Relaxed structures: P63mc AlN(10-10) on Pnma GeSe(100)

6 cells of AlN(10-10) on 5 of GeSe(100), with [1-210] along [011]; the film is strained by −2.1% and −4.5% in the plane and +2.1% along its normal. The learned potential PET-MAD placed the film on the substrate, for up to three pairs of terminations. DFT then relaxed up to 6 Å on each side of the interface, with the rest of the substrate held and the rest of the film rigid, and the same atoms of each slab alone.

The interface (84 Al, 50 Ge, 84 N and 50 Se atoms), relaxed in r2SCAN+rVV10:
268
Lattice="3.7854 4.5711 0 -11.3563 9.1422 0 0 0 60.48" pbc="T T F"
Ge -0.952 2.819 7.927
Ge -8.523 7.391 7.927
Ge -4.738 7.391 7.927
Ge -0.952 7.391 7.927
Ge -8.523 11.962 7.927
Se -2.842 4.536 8.139
Se 0.943 4.536 8.139
Se -10.413 9.107 8.139
Se -6.628 9.107 8.139
Se -2.842 9.107 8.139
Se -0.948 2.262 10.4
Se -4.734 6.833 10.4
Se -0.948 6.833 10.4
Se -8.519 11.404 10.4
Se -4.734 11.404 10.4
Ge -2.842 5.123 10.616
Ge 0.944 5.123 10.616
Ge -10.412 9.694 10.616
Ge -6.627 9.694 10.616
Ge -2.842 9.694 10.616
Ge -4.732 4.04 13.444
Ge -0.946 4.04 13.444
Ge 2.839 4.04 13.444
Ge -8.517 8.611 13.444
Ge -4.732 8.611 13.444
Se -2.839 2.337 13.711
Se 0.946 2.337 13.711
Se -6.625 6.908 13.711
Se -2.839 6.908 13.711
Se -6.625 11.479 13.711
Se -4.732 4.623 15.94
Se -0.946 4.623 15.94
Se 2.839 4.623 15.94
Se -8.517 9.194 15.94
Se -4.732 9.194 15.94
Ge 0.946 1.754 16.208
Ge -6.625 6.325 16.208
Ge -2.839 6.325 16.208
Ge 0.946 6.325 16.208
Ge -6.625 10.896 16.208
Ge -0.946 2.817 18.896
Ge -8.517 7.388 18.896
Ge -4.732 7.388 18.896
Ge -0.946 7.388 18.896
Ge -8.517 11.959 18.896
Se -2.839 4.519 19.164
Se 0.946 4.519 19.164
Se -10.41 9.091 19.164
Se -6.625 9.091 19.164
Se -2.839 9.091 19.164
Se -0.946 2.234 21.392
Se -4.732 6.805 21.392
Se -0.946 6.805 21.392
Se -8.517 11.376 21.392
Se -4.732 11.376 21.392
Ge -2.839 5.102 21.66
Ge 0.946 5.103 21.66
Ge -10.41 9.674 21.66
Ge -6.625 9.674 21.66
Ge -2.839 9.674 21.66
Ge -4.732 4.04 24.348
Ge -0.946 4.04 24.348
Ge 2.839 4.04 24.348
Ge -8.517 8.611 24.348
Ge -4.732 8.611 24.348
Se -2.839 2.337 24.616
Se 0.946 2.337 24.616
Se -6.625 6.908 24.616
Se -2.839 6.908 24.616
Se -6.625 11.479 24.616
Se -4.732 4.623 26.844
Se -0.946 4.623 26.844
Se 2.839 4.623 26.844
Se -8.517 9.194 26.844
Se -4.732 9.194 26.844
Ge 0.946 1.754 27.112
Ge -6.625 6.325 27.112
Ge -2.839 6.325 27.112
Ge 0.946 6.325 27.112
Ge -6.625 10.896 27.112
Ge -4.883 7.776 29.234
Ge -1.049 3.301 29.398
Ge -8.281 12.351 29.417
Ge -8.478 7.512 29.812
Ge -0.874 7.58 29.77
Se -2.84 4.818 29.895
Se -6.623 9.237 30.013
Se -2.892 9.175 30.07
Se -10.353 9.212 30.168
Se 0.985 4.676 30.269
Se -1.016 7.23 32.225
Se -8.533 6.897 32.28
Ge -3.308 9.507 32.541
Ge 0.556 5.442 32.616
Se -1.174 2.313 32.833
Se -4.858 6.215 32.771
Ge -3.07 4.53 33.086
Se -8.179 10.36 33.136
Ge -6.626 8.417 33.221
Ge -0.008 0.218 33.638
N 2.661 3.718 35.142
N -3.035 4.333 35.061
N -6.851 7.559 35.099
Al -7.331 11.57 35.141
N 0.675 1.274 35.222
Al -1.611 3.14 35.188
Al -5.428 6.371 35.154
N -1.162 6.651 35.171
Al -3.569 8.639 35.203
Al -9.128 9.404 35.214
N -4.98 9.738 35.175
Al 0.208 5.516 35.268
Al 1.256 2.846 35.998
N -5.892 4.821 36.038
Al -2.547 5.883 36.02
Al -8.239 6.687 35.993
N -9.693 7.839 36.026
Al -0.683 8.164 36.014
N -0.238 3.952 36.085
N -3.994 7.068 36.07
Al -6.325 9.005 36.142
Al -0.68 0.55 36.23
N 1.641 6.258 36.154
N -7.792 10.149 36.227
N -4.039 3.283 37.85
N -2.14 5.532 37.848
N -7.801 6.338 37.834
Al -2.602 2.109 37.922
N 1.639 2.52 37.853
Al -0.684 4.362 37.891
Al -6.347 5.161 37.87
Al -4.442 7.429 37.889
Al -10.11 8.176 37.876
N -5.891 8.588 37.903
N -0.217 0.192 37.954
Al -8.254 10.504 37.957
Al 0.28 1.721 38.843
Al 2.154 3.996 38.848
Al -3.516 4.762 38.826
N 0.69 5.163 38.849
N -4.967 5.934 38.842
Al -1.62 7.041 38.814
Al -7.286 7.814 38.832
N -3.066 8.227 38.836
Al -5.38 10.103 38.827
N -1.195 2.871 38.853
N -8.751 8.976 38.859
N -6.84 11.269 38.864
N 0.71 1.36 40.62
Al -1.618 3.241 40.638
N 2.603 3.646 40.62
N -3.076 4.408 40.62
Al 0.274 5.527 40.638
Al -5.404 6.288 40.638
N -1.183 6.693 40.62
N -6.861 7.455 40.62
Al -3.511 8.574 40.638
Al -9.189 9.336 40.638
N -4.968 9.741 40.62
Al -7.296 11.621 40.638
Al -0.672 0.574 41.578
N -2.129 1.742 41.596
Al 1.221 2.86 41.578
Al -4.457 3.621 41.578
N -0.236 4.027 41.596
N -5.915 4.789 41.596
Al -2.565 5.907 41.578
Al -8.243 6.669 41.578
N -4.022 7.075 41.596
N -9.7 7.836 41.596
Al -6.35 8.954 41.578
N -7.807 10.122 41.596
N -0.237 0.217 43.362
Al -2.565 2.098 43.381
N 1.656 2.503 43.362
N -4.022 3.265 43.362
Al -0.672 4.384 43.381
Al -6.35 5.146 43.381
N -2.129 5.551 43.362
N -7.807 6.312 43.362
Al -4.457 7.431 43.381
Al -10.136 8.193 43.381
N -5.915 8.598 43.362
Al -8.243 10.479 43.381
Al 0.274 1.717 44.32
N -1.183 2.885 44.338
Al 2.167 4.002 44.32
Al -3.511 4.764 44.32
N 0.71 5.17 44.338
N -4.968 5.932 44.338
Al -1.618 7.05 44.32
Al -7.296 7.811 44.32
N -3.076 8.217 44.338
N -8.754 8.979 44.338
Al -5.404 10.097 44.32
N -6.861 11.265 44.338
N 0.71 1.36 46.105
Al -1.618 3.241 46.123
N 2.603 3.646 46.105
N -3.076 4.408 46.105
Al 0.274 5.527 46.123
Al -5.404 6.288 46.123
N -1.183 6.693 46.105
N -6.861 7.455 46.105
Al -3.511 8.574 46.123
Al -9.189 9.336 46.123
N -4.968 9.741 46.105
Al -7.296 11.621 46.123
Al -0.672 0.574 47.063
N -2.129 1.742 47.081
Al 1.221 2.86 47.063
Al -4.457 3.621 47.063
N -0.236 4.027 47.081
N -5.915 4.789 47.081
Al -2.565 5.907 47.063
Al -8.243 6.669 47.063
N -4.022 7.075 47.081
N -9.7 7.836 47.081
Al -6.35 8.954 47.063
N -7.807 10.122 47.081
N -0.232 0.213 48.845
N 1.66 2.499 48.845
N -4.018 3.261 48.845
N -2.125 5.546 48.845
N -7.803 6.308 48.845
N -5.911 8.594 48.845
Al -2.558 2.093 48.872
Al -0.666 4.378 48.872
Al -6.344 5.14 48.872
Al -4.451 7.426 48.872
Al -10.129 8.188 48.872
Al -8.236 10.473 48.872
Al 0.263 1.726 49.764
N -1.185 2.886 49.824
Al 2.156 4.011 49.764
Al -3.522 4.773 49.764
N 0.708 5.171 49.824
N -4.971 5.933 49.824
Al -1.629 7.059 49.764
Al -7.308 7.821 49.764
N -3.078 8.219 49.824
N -8.756 8.98 49.824
Al -5.415 10.106 49.764
N -6.863 11.266 49.824
N 0.726 1.344 51.584
N 2.619 3.629 51.584
N -3.059 4.391 51.584
N -1.167 6.677 51.584
N -6.845 7.439 51.584
N -4.952 9.724 51.584
Al -1.603 3.228 51.683
Al 0.29 5.514 51.683
Al -5.388 6.276 51.683
Al -3.496 8.562 51.683
Al -9.174 9.323 51.683
Al -7.281 11.609 51.683
Al -0.77 0.654 52.321
Al 1.123 2.94 52.321
Al -4.556 3.702 52.321
Al -2.663 5.987 52.321
Al -8.341 6.749 52.321
Al -6.448 9.035 52.321
N -2.126 1.736 52.551
N -0.234 4.022 52.551
N -5.912 4.783 52.551
N -4.019 7.069 52.551
N -9.697 7.831 52.551
N -7.805 10.116 52.551

The strained slab of P63mc AlN(10-10) alone (84 Al and 84 N atoms), relaxed in r2SCAN+rVV10:
168
Lattice="3.7854 4.5711 0 -11.3563 9.1422 0 0 0 30.72" pbc="T T F"
N 0.717 1.351 6.642
N 2.61 3.636 6.642
N -3.068 4.398 6.642
N -1.175 6.684 6.642
N -6.853 7.446 6.642
N -4.961 9.731 6.642
Al -1.714 3.315 6.882
Al 0.178 5.601 6.882
Al -5.5 6.362 6.882
Al -3.607 8.648 6.882
Al -9.285 9.41 6.882
Al -7.393 11.695 6.882
Al -0.652 0.557 7.513
Al 1.241 2.842 7.513
Al -4.438 3.604 7.512
Al -2.545 5.89 7.512
Al -8.223 6.651 7.513
Al -6.33 8.937 7.512
N -2.109 1.718 7.623
N -0.216 4.004 7.623
N -5.894 4.766 7.623
N -4.002 7.051 7.623
N -9.68 7.813 7.623
N -7.787 10.098 7.623
N -0.235 0.213 9.376
Al -2.57 2.099 9.438
N 1.658 2.499 9.376
N -4.02 3.261 9.375
Al -0.678 4.385 9.438
Al -6.356 5.147 9.438
N -2.128 5.546 9.375
N -7.806 6.308 9.376
Al -4.463 7.432 9.438
Al -10.141 8.194 9.438
N -5.913 8.594 9.375
Al -8.248 10.48 9.438
Al 0.285 1.706 10.329
Al 2.178 3.991 10.329
Al -3.5 4.753 10.329
Al -1.608 7.039 10.329
Al -7.286 7.801 10.329
Al -5.393 10.086 10.329
N -1.177 2.875 10.365
N 0.716 5.161 10.365
N -4.962 5.923 10.365
N -3.07 8.208 10.365
N -8.748 8.97 10.365
N -6.855 11.255 10.365
N 0.712 1.355 12.13
Al -1.616 3.236 12.148
N 2.605 3.641 12.13
N -3.073 4.403 12.13
Al 0.277 5.521 12.148
Al -5.401 6.283 12.148
N -1.18 6.688 12.13
N -6.859 7.45 12.13
Al -3.509 8.569 12.148
Al -9.187 9.331 12.148
N -4.966 9.736 12.13
Al -7.294 11.616 12.148
Al -0.669 0.569 13.087
N -2.127 1.737 13.105
Al 1.223 2.854 13.087
Al -4.455 3.616 13.087
N -0.234 4.022 13.105
N -5.912 4.784 13.105
Al -2.562 5.902 13.087
Al -8.24 6.664 13.087
N -4.019 7.07 13.105
N -9.697 7.831 13.105
Al -6.348 8.949 13.087
N -7.805 10.117 13.105
N -0.234 0.212 14.872
Al -2.562 2.093 14.89
N 1.659 2.498 14.872
N -4.019 3.26 14.872
Al -0.669 4.379 14.89
Al -6.348 5.141 14.89
N -2.127 5.545 14.872
N -7.805 6.307 14.872
Al -4.455 7.426 14.89
Al -10.133 8.188 14.89
N -5.912 8.593 14.872
Al -8.24 10.474 14.89
Al 0.277 1.712 15.83
N -1.18 2.879 15.848
Al 2.17 3.997 15.83
Al -3.509 4.759 15.83
N 0.712 5.165 15.848
N -4.966 5.927 15.848
Al -1.616 7.045 15.83
Al -7.294 7.806 15.83
N -3.073 8.212 15.848
N -8.751 8.974 15.848
Al -5.401 10.092 15.83
N -6.858 11.26 15.848
N 0.712 1.355 17.614
Al -1.616 3.236 17.633
N 2.605 3.641 17.614
N -3.073 4.403 17.614
Al 0.277 5.521 17.633
Al -5.401 6.283 17.633
N -1.18 6.688 17.614
N -6.859 7.45 17.614
Al -3.509 8.569 17.633
Al -9.187 9.331 17.633
N -4.966 9.736 17.614
Al -7.294 11.616 17.633
Al -0.669 0.569 18.572
N -2.127 1.737 18.59
Al 1.223 2.854 18.572
Al -4.455 3.616 18.572
N -0.234 4.022 18.59
N -5.912 4.784 18.59
Al -2.562 5.902 18.572
Al -8.24 6.664 18.572
N -4.019 7.07 18.59
N -9.697 7.831 18.59
Al -6.348 8.949 18.572
N -7.805 10.117 18.59
N -0.23 0.208 20.355
Al -2.556 2.088 20.381
N 1.663 2.494 20.355
N -4.015 3.256 20.355
Al -0.663 4.373 20.381
Al -6.341 5.135 20.381
N -2.123 5.541 20.355
N -7.801 6.303 20.355
Al -4.448 7.421 20.381
Al -10.127 8.183 20.381
N -5.908 8.589 20.355
Al -8.234 10.468 20.381
Al 0.266 1.721 21.274
N -1.183 2.881 21.334
Al 2.159 4.006 21.274
Al -3.52 4.768 21.274
N 0.71 5.166 21.334
N -4.968 5.928 21.334
Al -1.627 7.054 21.274
Al -7.305 7.816 21.274
N -3.075 8.213 21.334
N -8.754 8.975 21.334
Al -5.412 10.101 21.274
N -6.861 11.261 21.334
N 0.729 1.339 23.094
N 2.622 3.624 23.094
N -3.057 4.386 23.094
N -1.164 6.671 23.094
N -6.842 7.433 23.094
N -4.949 9.719 23.094
Al -1.601 3.223 23.193
Al 0.292 5.509 23.193
Al -5.386 6.271 23.193
Al -3.493 8.556 23.193
Al -9.171 9.318 23.193
Al -7.279 11.604 23.193
Al -0.768 0.649 23.83
Al 1.125 2.935 23.83
Al -4.553 3.697 23.83
Al -2.66 5.982 23.83
Al -8.339 6.744 23.83
Al -6.446 9.03 23.83
N -2.124 1.731 24.061
N -0.231 4.016 24.061
N -5.909 4.778 24.061
N -4.017 7.064 24.061
N -9.695 7.826 24.061
N -7.802 10.111 24.061
